Relaxed structures from a DFT study of these cases:
- the Al-O pair (Al on Rh's site and interstitial O) in Rh (Fm-3m); 108-site supercell
- Al on Rh's site in Rh (Fm-3m); 108-site supercell
- interstitial O in Rh (Fm-3m); 108-site supercell

They can include metastable forms, forms that only their symmetry keeps from distorting, and reference structures, such as a clean host or a free molecule. Many lattices were held, and may come from another functional. Learned potentials proposed many of the starting structures, and made any amorphous part.

A supercell with O in place of Rh (1 O and 107 Rh atoms), relaxed in r2SCAN:
108
Lattice="0 -11.4155 0 -11.4155 0 0 0 0 -11.4155" pbc="T T T"
Rh 0 -11.41 -11.41
Rh -9.519 -9.513 -11.41
Rh -5.708 -9.513 -11.414
Rh -1.897 -9.513 -11.41
Rh 0 -7.616 -11.41
Rh 0 -3.805 -11.414
Rh -9.519 -11.41 -9.513
Rh -5.708 -11.414 -9.513
Rh -1.897 -11.41 -9.513
Rh -7.625 -9.513 -9.513
Rh -3.79 -9.513 -9.513
O 0 -9.513 -9.513
Rh -9.519 -7.616 -9.513
Rh -5.708 -7.612 -9.513
Rh -1.897 -7.616 -9.513
Rh -7.62 -5.718 -9.513
Rh -3.795 -5.718 -9.513
Rh 0 -5.723 -9.513
Rh -9.515 -3.805 -9.513
Rh -5.708 -3.805 -9.513
Rh -1.901 -3.805 -9.513
Rh -7.62 -1.893 -9.513
Rh -3.795 -1.893 -9.513
Rh 0 -1.888 -9.513
Rh 0 -11.41 -7.616
Rh -9.519 -9.513 -7.616
Rh -5.708 -9.513 -7.612
Rh -1.897 -9.513 -7.616
Rh -7.611 -7.609 -7.609
Rh -3.804 -7.609 -7.609
Rh 0 -7.616 -7.616
Rh -9.512 -5.709 -7.609
Rh -5.708 -5.706 -7.61
Rh -1.904 -5.709 -7.609
Rh -7.609 -3.805 -7.61
Rh -3.807 -3.805 -7.61
Rh 0 -3.805 -7.612
Rh -9.512 -1.902 -7.609
Rh -5.708 -1.904 -7.61
Rh -1.904 -1.902 -7.609
Rh -7.611 -0.001 -7.609
Rh -3.804 -0.001 -7.609
Rh -7.62 -9.513 -5.718
Rh -3.795 -9.513 -5.718
Rh 0 -9.513 -5.723
Rh -9.512 -7.609 -5.709
Rh -5.708 -7.61 -5.706
Rh -1.904 -7.609 -5.709
Rh -7.608 -5.706 -5.706
Rh -3.807 -5.706 -5.706
Rh 0 -5.718 -5.718
Rh -9.513 -3.805 -5.706
Rh -5.708 -3.805 -5.707
Rh -1.903 -3.805 -5.706
Rh -7.608 -1.904 -5.706
Rh -3.807 -1.904 -5.706
Rh 0 -1.893 -5.718
Rh -9.512 -0.001 -5.709
Rh -5.708 0 -5.706
Rh -1.904 -0.001 -5.709
Rh 0 -11.414 -3.805
Rh -9.515 -9.513 -3.805
Rh -5.708 -9.513 -3.805
Rh -1.901 -9.513 -3.805
Rh -7.609 -7.61 -3.805
Rh -3.807 -7.61 -3.805
Rh 0 -7.612 -3.805
Rh -9.513 -5.706 -3.805
Rh -5.708 -5.707 -3.805
Rh -1.903 -5.706 -3.805
Rh -7.61 -3.805 -3.805
Rh -3.806 -3.805 -3.805
Rh 0 -3.805 -3.805
Rh -9.513 -1.904 -3.805
Rh -5.708 -1.903 -3.805
Rh -1.903 -1.904 -3.805
Rh -7.609 0 -3.805
Rh -3.807 0 -3.805
Rh -7.62 -9.513 -1.893
Rh -3.795 -9.513 -1.893
Rh 0 -9.513 -1.888
Rh -9.512 -7.609 -1.902
Rh -5.708 -7.61 -1.904
Rh -1.904 -7.609 -1.902
Rh -7.608 -5.706 -1.904
Rh -3.807 -5.706 -1.904
Rh 0 -5.718 -1.893
Rh -9.513 -3.805 -1.904
Rh -5.708 -3.805 -1.903
Rh -1.903 -3.805 -1.904
Rh -7.608 -1.904 -1.904
Rh -3.807 -1.904 -1.904
Rh 0 -1.893 -1.893
Rh -9.512 -0.001 -1.902
Rh -5.708 0 -1.904
Rh -1.904 -0.001 -1.902
Rh -7.611 -7.609 -0.001
Rh -3.804 -7.609 -0.001
Rh -9.512 -5.709 -0.001
Rh -5.708 -5.706 0
Rh -1.904 -5.709 -0.001
Rh -7.609 -3.805 0
Rh -3.807 -3.805 0
Rh -9.512 -1.902 -0.001
Rh -5.708 -1.904 0
Rh -1.904 -1.902 -0.001
Rh -7.611 -0.001 -0.001
Rh -3.804 -0.001 -0.001

A supercell with O in place of Rh (1 O and 107 Rh atoms), relaxed in r2SCAN:
108
Lattice="0 -11.4155 0 -11.4155 0 0 0 0 -11.4155" pbc="T T T"
Rh -9.53 -9.513 -11.396
Rh -1.894 -9.513 -11.409
Rh -5.706 -5.705 -11.414
Rh -1.902 -5.714 -11.409
Rh -3.803 -3.805 -11.412
Rh -5.706 -1.905 -11.414
Rh -1.902 -1.896 -11.409
Rh -9.53 -11.396 -9.513
Rh -1.894 -11.409 -9.513
Rh -7.634 -9.513 -9.513
Rh -3.853 -9.513 -9.513
O -0.928 -9.513 -9.513
Rh -9.53 -7.63 -9.513
Rh -5.715 -7.609 -9.513
Rh -1.894 -7.616 -9.513
Rh -11.4 -5.72 -9.513
Rh -7.615 -5.708 -9.513
Rh -3.8 -5.714 -9.513
Rh -9.515 -3.805 -9.513
Rh -5.725 -3.805 -9.513
Rh -1.897 -3.805 -9.513
Rh -11.4 -1.89 -9.513
Rh -7.615 -1.902 -9.513
Rh -3.8 -1.896 -9.513
Rh -5.715 -0.001 -9.513
Rh -9.53 -9.513 -7.63
Rh -5.715 -9.513 -7.609
Rh -1.894 -9.513 -7.616
Rh -11.386 -7.595 -7.595
Rh -7.617 -7.61 -7.61
Rh -3.821 -7.601 -7.601
Rh -9.511 -5.707 -7.609
Rh -5.706 -5.705 -7.612
Rh -1.902 -5.714 -7.617
Rh -7.608 -3.805 -7.605
Rh -3.803 -3.805 -7.614
Rh 0.001 -3.805 -7.608
Rh -9.511 -1.903 -7.609
Rh -5.706 -1.905 -7.612
Rh -1.902 -1.896 -7.617
Rh -11.386 -0.015 -7.595
Rh -7.617 -0.001 -7.61
Rh -3.821 -0.009 -7.601
Rh -5.706 -11.414 -5.705
Rh -1.902 -11.409 -5.714
Rh -11.4 -9.513 -5.72
Rh -7.615 -9.513 -5.708
Rh -3.8 -9.513 -5.714
Rh -9.511 -7.609 -5.707
Rh -5.706 -7.612 -5.705
Rh -1.902 -7.617 -5.714
Rh -7.607 -5.708 -5.708
Rh -3.803 -5.705 -5.705
Rh -0.004 -5.704 -5.704
Rh -9.508 -3.805 -5.703
Rh -5.706 -3.805 -5.708
Rh -1.904 -3.805 -5.713
Rh -7.607 -1.902 -5.708
Rh -3.803 -1.905 -5.705
Rh -0.004 -1.906 -5.704
Rh -9.511 -0.001 -5.707
Rh -3.803 -11.412 -3.805
Rh -9.515 -9.513 -3.805
Rh -5.725 -9.513 -3.805
Rh -1.897 -9.513 -3.805
Rh -7.608 -7.605 -3.805
Rh -3.803 -7.614 -3.805
Rh 0.001 -7.608 -3.805
Rh -9.508 -5.703 -3.805
Rh -5.706 -5.708 -3.805
Rh -1.904 -5.713 -3.805
Rh -7.607 -3.805 -3.805
Rh -3.807 -3.805 -3.805
Rh -0.005 -3.805 -3.805
Rh -9.508 -1.907 -3.805
Rh -5.706 -1.902 -3.805
Rh -1.904 -1.898 -3.805
Rh -7.608 -0.005 -3.805
Rh 0.001 -0.002 -3.805
Rh -5.706 -11.414 -1.905
Rh -1.902 -11.409 -1.896
Rh -11.4 -9.513 -1.89
Rh -7.615 -9.513 -1.902
Rh -3.8 -9.513 -1.896
Rh -9.511 -7.609 -1.903
Rh -5.706 -7.612 -1.905
Rh -1.902 -7.617 -1.896
Rh -7.607 -5.708 -1.902
Rh -3.803 -5.705 -1.905
Rh -0.004 -5.704 -1.906
Rh -9.508 -3.805 -1.907
Rh -5.706 -3.805 -1.902
Rh -1.904 -3.805 -1.898
Rh -7.607 -1.902 -1.902
Rh -3.803 -1.905 -1.905
Rh -0.004 -1.906 -1.906
Rh -9.511 -0.001 -1.903
Rh -5.715 -9.513 -0.001
Rh -11.386 -7.595 -0.015
Rh -7.617 -7.61 -0.001
Rh -3.821 -7.601 -0.009
Rh -9.511 -5.707 -0.001
Rh -7.608 -3.805 -0.005
Rh 0.001 -3.805 -0.002
Rh -9.511 -1.903 -0.001
Rh -11.386 -0.015 -0.015
Rh -7.617 -0.001 -0.001
Rh -3.821 -0.009 -0.009

A supercell with interstitial O (1 O and 108 Rh atoms), relaxed in r2SCAN:
109
Lattice="0 -11.4155 0 -11.4155 0 0 0 0 -11.4155" pbc="T T T"
Rh -9.494 -9.532 -11.396
Rh -5.708 -9.522 -11.406
Rh -1.922 -9.532 -11.396
Rh -7.593 -7.61 -11.4
Rh -3.823 -7.61 -11.4
Rh -9.494 -5.688 -11.396
Rh -5.708 -5.698 -11.406
Rh -1.922 -5.688 -11.396
Rh -7.602 -3.797 -11.414
Rh -3.813 -3.797 -11.414
Rh 0 -3.788 -11.4
Rh -9.504 -1.903 -11.406
Rh -1.912 -1.903 -11.406
Rh -7.602 -0.008 -11.414
Rh -3.813 -0.008 -11.414
Rh 0 -0.018 -11.4
Rh 0 -7.61 -11.259
Rh -7.602 -9.515 -9.505
Rh -3.813 -9.515 -9.505
Rh 0 -9.529 -9.495
Rh -9.497 -7.61 -9.495
Rh -5.708 -7.61 -9.516
Rh -1.918 -7.61 -9.495
Rh -7.602 -5.706 -9.505
Rh -3.813 -5.706 -9.505
Rh 0 -5.692 -9.495
Rh -9.511 -3.797 -9.505
Rh -5.708 -3.801 -9.509
Rh -1.904 -3.797 -9.505
Rh -7.607 -1.903 -9.509
Rh -3.809 -1.903 -9.509
Rh 0 -1.903 -9.516
Rh -9.511 -0.008 -9.505
Rh -5.708 -0.004 -9.509
Rh -1.904 -0.008 -9.505
Rh 0 -11.412 -7.61
Rh -9.504 -9.522 -7.61
Rh -5.708 -9.509 -7.61
Rh -1.912 -9.522 -7.61
Rh -7.614 -7.61 -7.61
Rh -3.802 -7.61 -7.61
Rh 0 -7.61 -7.61
Rh -9.504 -5.698 -7.61
Rh -5.708 -5.712 -7.61
Rh -1.912 -5.698 -7.61
Rh -7.607 -3.801 -7.61
Rh -3.809 -3.801 -7.61
Rh 0 -3.809 -7.61
Rh -9.517 -1.903 -7.61
Rh -5.708 -1.903 -7.61
Rh -1.899 -1.903 -7.61
Rh -7.607 -0.004 -7.61
Rh -3.809 -0.004 -7.61
Rh -7.602 -9.515 -5.716
Rh -3.813 -9.515 -5.716
Rh 0 -9.529 -5.725
Rh -9.497 -7.61 -5.725
Rh -5.708 -7.61 -5.704
Rh -1.918 -7.61 -5.725
Rh -7.602 -5.706 -5.716
Rh -3.813 -5.706 -5.716
Rh 0 -5.692 -5.725
Rh -9.511 -3.797 -5.716
Rh -5.708 -3.801 -5.712
Rh -1.904 -3.797 -5.716
Rh -7.607 -1.903 -5.712
Rh -3.809 -1.903 -5.712
Rh 0 -1.903 -5.704
Rh -9.511 -0.008 -5.716
Rh -5.708 -0.004 -5.712
Rh -1.904 -0.008 -5.716
Rh 0 -7.61 -3.961
Rh -9.494 -9.532 -3.825
Rh -5.708 -9.522 -3.815
Rh -1.922 -9.532 -3.825
Rh -7.593 -7.61 -3.821
Rh -3.823 -7.61 -3.821
Rh -9.494 -5.688 -3.825
Rh -5.708 -5.698 -3.815
Rh -1.922 -5.688 -3.825
Rh -7.602 -3.797 -3.807
Rh -3.813 -3.797 -3.807
Rh 0 -3.788 -3.821
Rh -9.504 -1.903 -3.815
Rh -5.708 -1.903 -3.801
Rh -1.912 -1.903 -3.815
Rh -7.602 -0.008 -3.807
Rh -3.813 -0.008 -3.807
Rh 0 -0.018 -3.821
Rh -5.708 -11.412 -1.903
Rh 0 -9.669 -1.903
Rh -7.593 -9.529 -1.903
Rh -3.823 -9.529 -1.903
Rh -9.357 -7.61 -1.903
Rh -5.708 -7.61 -1.903
Rh -2.059 -7.61 -1.903
O 0 -7.61 -1.903
Rh -7.593 -5.692 -1.903
Rh -3.823 -5.692 -1.903
Rh 0 -5.552 -1.903
Rh -9.497 -3.788 -1.903
Rh -5.708 -3.809 -1.903
Rh -1.918 -3.788 -1.903
Rh -7.614 -1.903 -1.903
Rh -3.802 -1.903 -1.903
Rh 0 -1.903 -1.903
Rh -9.497 -0.018 -1.903
Rh -1.918 -0.018 -1.903
Rh -5.708 -1.903 -0.004

A supercell with Al in place of Rh and interstitial O (1 Al, 1 O and 107 Rh atoms), relaxed in r2SCAN:
109
Lattice="0 -11.4155 0 -11.4155 0 0 0 0 -11.4155" pbc="T T T"
Rh -5.709 -9.515 -11.412
Rh -5.706 -5.706 -11.414
Rh -11.414 -3.804 -11.412
Rh -3.807 -3.807 -11.414
O -0.834 -8.679 -10.347
Rh -7.616 -9.513 -9.512
Rh -3.812 -9.522 -9.504
Rh -9.497 -7.608 -9.509
Rh -5.709 -7.613 -9.511
Rh -11.407 -5.701 -9.504
Rh -7.593 -5.69 -9.51
Rh -3.837 -5.675 -9.508
Rh -9.508 -3.8 -9.51
Rh -5.719 -3.794 -9.509
Rh -1.9 -3.804 -9.511
Rh -7.593 -1.92 -9.511
Rh -3.823 -1.92 -9.51
Rh 0 -1.897 -9.512
Rh -9.481 -0.032 -9.515
Rh -5.713 -0.005 -9.51
Rh -1.905 -0.016 -9.509
Rh -2.024 -7.489 -9.369
Al -11.231 -9.698 -9.328
Rh -9.481 -9.511 -7.578
Rh -5.713 -9.516 -7.605
Rh -1.905 -9.517 -7.595
Rh -11.412 -7.608 -7.595
Rh -7.609 -7.608 -7.609
Rh -3.839 -7.605 -7.574
Rh -9.512 -5.709 -7.61
Rh -5.714 -5.702 -7.604
Rh -1.908 -5.674 -7.574
Rh -11.412 -3.8 -7.605
Rh -7.608 -3.805 -7.602
Rh -3.811 -3.799 -7.604
Rh -9.508 -1.907 -7.605
Rh -5.707 -1.905 -7.602
Rh -1.905 -1.904 -7.609
Rh -7.605 -0.005 -7.605
Rh -3.804 -0.001 -7.61
Rh -0.002 -0.032 -7.578
Rh -7.593 -9.514 -5.69
Rh -3.823 -9.516 -5.691
Rh 0 -9.513 -5.713
Rh -9.512 -7.608 -5.707
Rh -5.712 -7.605 -5.701
Rh -1.904 -7.609 -5.707
Rh -11.413 -5.69 -5.691
Rh -7.609 -5.71 -5.706
Rh -3.808 -5.705 -5.696
Rh -9.504 -3.805 -5.705
Rh -5.708 -3.805 -5.703
Rh -1.908 -3.801 -5.701
Rh -11.414 -1.92 -5.69
Rh -7.61 -1.903 -5.707
Rh -3.803 -1.904 -5.706
Rh -9.508 -0.005 -5.703
Rh -5.707 -0.009 -5.705
Rh -1.905 -0.001 -5.707
Rh -9.508 -9.516 -3.81
Rh -5.719 -9.517 -3.816
Rh -1.9 -9.515 -3.806
Rh -11.414 -7.613 -3.806
Rh -7.604 -7.605 -3.809
Rh -3.807 -7.612 -3.804
Rh -9.506 -5.702 -3.812
Rh -5.707 -5.705 -3.804
Rh -1.901 -5.706 -3.804
Rh -11.411 -3.794 -3.816
Rh -7.605 -3.805 -3.806
Rh -3.807 -3.806 -3.804
Rh -9.504 -1.905 -3.805
Rh -5.708 -1.907 -3.806
Rh -1.908 -1.909 -3.809
Rh -11.412 -0.005 -3.81
Rh -7.608 -0.009 -3.805
Rh -3.811 -0.007 -3.812
Rh -11.407 -9.522 -1.909
Rh -7.593 -9.516 -1.92
Rh -3.837 -9.518 -1.935
Rh -9.476 -7.605 -1.936
Rh -5.706 -7.612 -1.905
Rh -1.908 -7.605 -1.909
Rh -11.41 -5.675 -1.935
Rh -7.599 -5.705 -1.905
Rh -3.806 -5.707 -1.903
Rh -9.506 -3.799 -1.908
Rh -5.707 -3.806 -1.905
Rh -1.901 -3.807 -1.905
Rh -11.413 -1.92 -1.92
Rh -7.609 -1.904 -1.901
Rh -3.808 -1.914 -1.905
Rh -9.512 -0.001 -1.901
Rh -5.714 -0.007 -1.908
Rh -1.908 -0.037 -1.936
Rh -2.024 -9.657 -0.122
Rh -11.271 -7.489 -0.122
Rh -9.497 -9.517 -0.003
Rh -7.609 -7.609 -0.001
Rh -3.812 -7.605 -0.005
Rh -9.476 -5.674 -0.006
Rh -1.908 -5.701 -0.005
Rh -7.604 -3.801 -0.006
Rh -9.512 -1.904 -0.003
Rh -5.712 -1.909 -0.006
Rh -1.904 -1.904 -0.001
Rh -11.412 -0.016 -0.003
Rh -7.609 -0.001 -0.003
Rh -3.839 -0.037 -0.006

A supercell with Al in place of Rh and interstitial O (1 Al, 1 O and 107 Rh atoms), relaxed in r2SCAN:
109
Lattice="0 -11.4155 0 -11.4155 0 0 0 0 -11.4155" pbc="T T T"
Rh -9.509 -9.517 -11.4
Rh -5.71 -9.513 -11.413
Rh -3.815 -7.604 -11.408
Rh -9.474 -5.67 -11.407
Rh -1.909 -5.698 -11.408
Rh 0 -3.803 -11.413
Rh -9.507 -1.904 -11.414
Rh -11.412 -0.004 -11.4
Rh -7.609 -0.006 -11.414
Rh -3.843 -0.039 -11.407
Rh -2.046 -9.652 -11.255
Rh -11.276 -7.467 -11.255
Rh -9.516 -11.412 -9.511
Al -11.397 -9.531 -9.477
Rh -7.612 -9.514 -9.508
Rh -3.841 -9.519 -9.47
Rh -9.474 -7.606 -9.47
Rh -5.712 -7.611 -9.506
Rh -1.897 -7.616 -9.504
Rh -11.409 -5.672 -9.47
Rh -7.59 -5.692 -9.506
Rh -3.814 -5.699 -9.51
Rh -9.507 -3.794 -9.507
Rh -5.708 -3.805 -9.51
Rh -1.902 -3.801 -9.506
Rh -11.414 -1.901 -9.508
Rh -7.599 -1.914 -9.509
Rh -3.821 -1.923 -9.506
Rh -5.719 -0.006 -9.507
Rh -1.907 -0.039 -9.47
Rh -9.514 -9.514 -7.614
Rh -5.718 -9.516 -7.603
Rh -1.895 -9.516 -7.613
Rh -11.412 -7.618 -7.613
Rh -7.605 -7.607 -7.602
Rh -3.808 -7.611 -7.606
Rh -9.507 -5.703 -7.599
Rh -5.708 -5.705 -7.606
Rh -1.902 -5.705 -7.606
Rh -11.412 -3.795 -7.603
Rh -7.608 -3.804 -7.605
Rh -3.808 -3.805 -7.606
Rh -9.509 -1.902 -7.609
Rh -5.709 -1.905 -7.605
Rh -1.906 -1.908 -7.602
Rh -7.611 -0.004 -7.609
Rh -3.81 -0.006 -7.599
Rh 0.001 0.001 -7.614
Rh -7.59 -9.517 -5.706
Rh -3.822 -9.515 -5.702
Rh 0.001 -9.514 -5.714
Rh -9.506 -7.61 -5.714
Rh -5.717 -7.605 -5.717
Rh -1.904 -7.609 -5.713
Rh -11.413 -5.691 -5.702
Rh -7.611 -5.706 -5.71
Rh -3.81 -5.703 -5.721
Rh -9.506 -3.804 -5.708
Rh -5.71 -3.803 -5.708
Rh -1.908 -3.796 -5.717
Rh -11.411 -1.923 -5.706
Rh -7.61 -1.903 -5.712
Rh -3.807 -1.902 -5.71
Rh -9.506 -0.007 -5.722
Rh -5.709 -0.007 -5.708
Rh -1.903 -0.007 -5.714
Rh -9.468 -9.521 -3.85
Rh -11.407 -0.045 -3.85
Rh -5.713 -9.514 -3.811
Rh -1.908 -9.52 -3.82
Rh -11.408 -7.605 -3.82
Rh -7.606 -7.607 -3.811
Rh -3.85 -7.6 -3.849
Rh -9.509 -5.706 -3.806
Rh -5.719 -5.7 -3.812
Rh -1.913 -5.663 -3.849
Rh -7.609 -3.804 -3.808
Rh -3.813 -3.794 -3.812
Rh 0.001 -3.799 -3.811
Rh -9.503 -1.914 -3.81
Rh -5.709 -1.904 -3.808
Rh -1.906 -1.906 -3.811
Rh -7.599 -0.01 -3.81
Rh -3.807 -0.004 -3.806
Rh -11.258 -9.671 -2.058
Rh -2.06 -7.453 -2.06
Rh -7.6 -9.514 -1.912
Rh -3.825 -9.518 -1.919
Rh -9.502 -7.604 -1.906
Rh -5.709 -7.608 -1.902
Rh -11.41 -5.688 -1.919
Rh -7.608 -5.705 -1.902
Rh -3.851 -5.662 -1.909
Rh -9.505 -3.803 -1.903
Rh -5.718 -3.795 -1.907
Rh -1.905 -3.804 -1.902
Rh -7.603 -1.91 -1.902
Rh -3.808 -1.905 -1.902
Rh 0.001 -1.913 -1.912
Rh -9.469 -0.044 -1.904
Rh -5.71 -0.008 -1.903
Rh -1.908 -0.011 -1.906
O -0.951 -8.562 -0.972
Rh -7.612 -7.608 0.001
Rh -5.712 -5.702 -0.001
Rh -7.603 -3.799 0
Rh -3.811 -3.801 -0.001
Rh -5.714 -1.91 0
Rh -1.905 -1.901 0.001

A supercell with Al in place of Rh and interstitial O (1 Al, 1 O and 107 Rh atoms), relaxed in r2SCAN:
109
Lattice="0 -11.4155 0 -11.4155 0 0 0 0 -11.4155" pbc="T T T"
O -2.825 -0.922 -10.471
Rh -9.52 -11.408 -9.513
Rh -5.72 -11.407 -9.506
Al -11.363 -9.46 -9.521
Rh -7.623 -9.508 -9.511
Rh -3.801 -9.504 -9.505
Rh -9.521 -7.618 -9.51
Rh -5.716 -7.608 -9.513
Rh -1.895 -7.617 -9.513
Rh -11.41 -5.72 -9.511
Rh -7.616 -5.714 -9.508
Rh -3.816 -5.699 -9.512
Rh -9.51 -3.813 -9.513
Rh -5.748 -3.846 -9.509
Rh -1.894 -3.817 -9.506
Rh -11.406 -1.898 -9.505
Rh -7.601 -1.914 -9.512
Rh -3.941 -2.038 -9.37
Rh -1.72 -11.233 -9.341
Rh -11.361 -11.407 -7.559
Rh -3.813 -11.409 -7.592
Rh -9.516 -9.512 -7.611
Rh -5.709 -9.511 -7.611
Rh -1.894 -9.459 -7.559
Rh -7.616 -7.612 -7.607
Rh -3.804 -7.606 -7.605
Rh 0 -7.613 -7.611
Rh -9.515 -5.713 -7.607
Rh -5.713 -5.718 -7.605
Rh -1.903 -5.713 -7.607
Rh -11.413 -3.807 -7.611
Rh -7.62 -3.811 -7.605
Rh -3.814 -3.842 -7.572
Rh -9.508 -1.902 -7.605
Rh -5.745 -1.912 -7.572
Rh -1.896 -1.911 -7.592
Rh -7.616 0 -7.607
Rh -9.496 -11.413 -5.695
Rh -11.41 -9.507 -5.696
Rh -7.601 -9.509 -5.698
Rh -3.813 -9.506 -5.698
Rh -9.512 -7.609 -5.709
Rh -5.711 -7.605 -5.708
Rh -1.9 -7.594 -5.695
Rh -11.411 -5.698 -5.698
Rh -7.614 -5.712 -5.711
Rh -3.807 -5.715 -5.703
Rh -9.508 -3.809 -5.708
Rh -5.714 -3.811 -5.697
Rh -1.904 -3.811 -5.704
Rh -11.409 -1.91 -5.698
Rh -7.617 -1.904 -5.703
Rh -3.805 -1.903 -5.708
Rh -5.713 -0.002 -5.704
Rh -1.903 -0.001 -5.706
Rh -11.409 -11.414 -3.808
Rh -9.511 -9.509 -3.805
Rh -5.716 -9.505 -3.82
Rh -1.901 -9.506 -3.808
Rh -11.412 -7.608 -3.805
Rh -7.612 -7.605 -3.808
Rh -3.811 -7.596 -3.814
Rh -9.507 -5.709 -3.808
Rh -5.712 -5.706 -3.807
Rh -1.903 -5.714 -3.813
Rh -11.408 -3.813 -3.82
Rh -7.609 -3.809 -3.807
Rh -3.808 -3.81 -3.808
Rh -9.498 -1.908 -3.814
Rh -5.713 -1.905 -3.808
Rh -1.903 -1.903 -3.807
Rh -7.617 -0.001 -3.813
Rh -3.806 0 -3.807
Rh -3.824 -9.47 -1.956
Rh -11.372 -1.921 -1.956
Rh -5.748 -11.41 -1.946
Rh -1.896 -11.409 -1.915
Rh -11.414 -9.511 -1.898
Rh -7.609 -9.507 -1.919
Rh -9.512 -7.609 -1.903
Rh -5.714 -7.595 -1.91
Rh -1.904 -7.608 -1.905
Rh -11.409 -5.707 -1.919
Rh -7.614 -5.711 -1.904
Rh -3.803 -5.712 -1.905
Rh -9.498 -3.811 -1.91
Rh -5.71 -3.807 -1.905
Rh -1.897 -3.845 -1.946
Rh -7.614 -1.901 -1.905
Rh -3.81 -1.908 -1.914
Rh -9.51 -0.001 -1.905
Rh -3.955 -11.259 -0.155
Rh -1.746 -2.053 -0.155
Rh -11.402 -11.403 0
Rh -9.515 -9.512 0
Rh -5.753 -9.47 -0.005
Rh -1.89 -9.5 0
Rh -7.623 -7.603 -0.004
Rh -3.805 -7.611 -0.001
Rh 0.001 -7.612 0
Rh -9.505 -5.72 -0.004
Rh -5.713 -5.711 -0.002
Rh -1.904 -5.711 -0.001
Rh -11.372 -3.851 -0.005
Rh -7.613 -3.811 -0.002
Rh -3.813 -3.815 -0.008
Rh -9.513 -1.903 -0.001
Rh -5.718 -1.91 -0.008
Rh -7.614 -0.001 -0.001
